Relaxed crystal structures

CuAsF6 (C2/m), relaxed in r2SCAN:
{"group": "C2/m", "cell": {"a": 9.176, "b": 5.511, "c": 5.323, "beta": 125.03}, "sites": [["Cu", "2a", 0, 0, 0], ["As", "2d", 0, 0.5, 0.5], ["F", "4i", 0.273, 0, 0.3745], ["F", "8j", 0.0494, 0.2714, 0.7751]]}

CuAsF6 (R-3), no spin, relaxed in r2SCAN:
{"group": "R-3", "cell": {"a": 10.216, "c": 13.726}, "sites": [["Cu", "3a", 0, 0, 0], ["Cu", "9e", 0.5, 0, 0], ["As", "3b", 0, 0, 0.5], ["As", "9d", 0.5, 0, 0.5], ["F", "18f", 0.9636, 0.8305, 0.5827], ["F", "18f", 0.9678, 0.1562, 0.0912], ["F", "18f", 0.9732, 0.8034, 0.242], ["F", "18f", -0.0058, 0.3548, 0.5708]]}
